Relaxed point defects in Hf12TiN7 (R-3)

Each is one defect in a periodic cell, named by the atoms that it adds and removes. Nearby atoms may have rearranged, and its site needn't be the most stable one. Unless it was free, the lattice is the bulk crystal's, which may come from another functional.

One N vacancy (Hf48N27Ti4), relaxed in r2SCAN:
79
Lattice="5.7226 -9.9118 0 -11.4452 0 0 22.8904 -13.2158 -10.4434" pbc="T T T"
Hf 25.542 -22.363 -10.418
Hf 22.495 -21.546 -10.414
Hf 19.375 -20.876 -10.421
Hf 24.592 -19.294 -10.411
Hf 21.587 -18.608 -10.428
Hf 23.735 -16.252 -10.402
Ti 11.445 -13.225 -10.429
N 11.025 -14.954 -9.16
N 13.16 -12.721 -9.168
N 10.152 -11.98 -9.165
N 24.188 -21.054 -9.112
N 21.18 -20.323 -9.114
N 23.309 -18.084 -9.108
N 17.166 -16.526 -9.141
Hf 10.574 -16.782 -7.865
Hf 9.744 -13.741 -7.865
Hf 14.974 -12.185 -7.872
Hf 11.851 -11.487 -7.872
Hf 8.786 -10.674 -7.876
Ti 11.449 -19.816 -7.828
Hf 19.826 -19.064 -7.806
Hf 16.773 -18.262 -7.806
Hf 13.645 -17.561 -7.803
Hf 18.87 -16.007 -7.802
Hf 15.871 -15.318 -7.795
Hf 12.747 -14.424 -7.837
Hf 18.035 -12.95 -7.801
N 5.314 -11.651 -6.554
N 4.432 -8.684 -6.56
N 18.459 -17.76 -6.499
N 15.454 -17.021 -6.498
N 17.597 -14.778 -6.501
N 11.422 -13.189 -6.548
N 7.438 -9.408 -6.549
Hf 4.847 -13.492 -5.254
Hf 7.034 -11.12 -5.252
Hf 4.035 -10.432 -5.267
Hf 9.242 -8.859 -5.261
Hf 3.065 -7.382 -5.267
Ti 17.164 -16.511 -5.224
Hf 14.09 -15.736 -5.192
Hf 11.062 -14.969 -5.202
Hf 7.935 -14.254 -5.189
Hf 13.181 -12.662 -5.21
Hf 10.172 -12.022 -5.165
Hf 12.302 -9.644 -5.187
Hf 6.123 -8.14 -5.23
N -1.269 -5.371 -3.96
N 9.73 -13.72 -3.884
N 11.868 -11.461 -3.886
N 5.721 -9.931 -3.924
N -0.431 -8.338 -3.94
N 1.736 -6.111 -3.947
Hf -1.711 -7.098 -2.651
Hf 3.566 -5.572 -2.663
Hf 0.415 -4.878 -2.655
Hf -2.647 -4.065 -2.651
Hf 8.376 -12.452 -2.578
Hf 5.319 -11.655 -2.571
Hf 2.182 -10.973 -2.583
Hf -0.874 -10.164 -2.64
Hf 7.417 -9.404 -2.578
Hf 4.429 -8.718 -2.583
Hf 1.305 -7.818 -2.647
Hf 6.608 -6.366 -2.594
Ti -5.798 -3.227 -2.543
N 7.01 -11.16 -1.274
N 3.997 -10.418 -1.286
N 6.144 -8.193 -1.27
N 0.013 -6.603 -1.314
N -6.128 -5.054 -1.338
N -4.008 -2.811 -1.336
N -7.032 -2.061 -1.312
Hf -6.587 -6.882 -0.054
Hf -4.426 -4.519 -0.047
Hf -7.431 -3.85 -0.03
Hf -2.21 -2.26 -0.029
Hf -5.319 -1.566 -0.024
Hf -8.39 -0.782 -0.031
